Relaxed point defects in Ba2CoSbO6 (P-6m2)

Each is one defect in a periodic cell, named by the atoms that it adds and removes. Nearby atoms may have rearranged, and its site needn't be the most stable one. Unless it was free, the lattice is the bulk crystal's, which may come from another functional.

One O vacancy (Ba16Co8O47Sb8, net moment 2 μB), relaxed in r2SCAN+U:
79
Lattice="-5.7442 0 -9.6045 0.0003 0 -19.2093 -5.7444 -9.9492 0.0001" pbc="T T T"
O -10 -7.501 -26.356
Sb -8.575 -8.314 -25.386
Sb -5.771 -3.311 -25.419
O -9.882 -9.063 -23.975
O -8.599 -6.804 -23.973
O -7.054 -4.057 -24.01
O -5.747 -1.825 -24.015
Sb -8.622 -8.298 -22.582
Sb -5.75 -3.305 -22.609
O -5.823 -4.934 -21.584
O -4.31 -2.485 -21.601
O -2.864 -0.003 -21.571
O -7.254 -7.42 -21.546
Co -5.721 -6.643 -20.484
Co -2.866 -1.666 -20.444
Ba -8.645 -8.354 -19.208
O -5.819 -8.109 -19.209
O -4.589 -5.782 -19.209
Ba -5.715 -3.233 -19.209
O -2.871 -3.105 -19.209
O -1.621 -0.956 -19.209
O -4.122 -0.94 -19.209
Co -2.866 -1.666 -17.974
Co -5.721 -6.643 -17.934
Ba -5.731 -9.924 -17.16
Ba -2.895 -4.999 -17.156
O -7.251 -7.422 -16.869
O -5.821 -4.934 -16.833
O -4.309 -2.486 -16.816
O -1.449 -2.489 -16.826
O -2.863 -0.003 -16.846
Sb -8.621 -8.298 -15.835
Sb -5.749 -3.305 -15.809
O -9.882 -9.063 -14.443
O -7.294 -9.04 -14.441
O -8.598 -6.804 -14.444
Ba -5.736 -6.648 -14.423
O -7.054 -4.056 -14.409
O -4.463 -4.071 -14.395
O -5.747 -1.824 -14.403
Ba -2.88 -1.648 -14.419
Sb -8.576 -8.313 -13.03
Sb -5.771 -3.31 -12.999
O -10.003 -7.501 -12.063
O -7.16 -7.469 -12.002
O -4.338 -7.468 -12.004
O -5.75 -4.975 -12.002
O -4.315 -2.498 -11.999
O -1.446 -2.464 -12.015
O -2.846 -0.017 -12.004
Ba -2.931 -4.948 -11.923
Ba -5.75 -9.941 -11.696
Co -5.729 -6.641 -10.836
Co -2.859 -1.674 -10.842
Ba -8.647 -8.29 -9.604
O -5.742 -8.086 -9.603
O -6.983 -5.918 -9.604
O -4.456 -5.924 -9.609
Ba -5.708 -3.343 -9.604
O -2.838 -3.135 -9.604
O -4.109 -0.959 -9.604
O -1.618 -0.937 -9.604
Co -5.731 -6.642 -8.371
Co -2.858 -1.675 -8.366
Ba -5.75 -9.941 -7.511
Ba -2.928 -4.947 -7.281
O -7.157 -7.472 -7.204
O -4.334 -7.466 -7.206
O -5.748 -4.977 -7.207
O -4.314 -2.499 -7.209
O -1.444 -2.464 -7.195
O -2.845 -0.018 -7.203
O -7.294 -9.04 -4.765
Ba -5.737 -6.648 -4.785
O -4.463 -4.072 -4.813
Ba -2.88 -1.647 -4.789
O -1.45 -2.488 -2.384
Ba -2.894 -4.999 -2.053
Ba -5.732 -9.923 -2.047
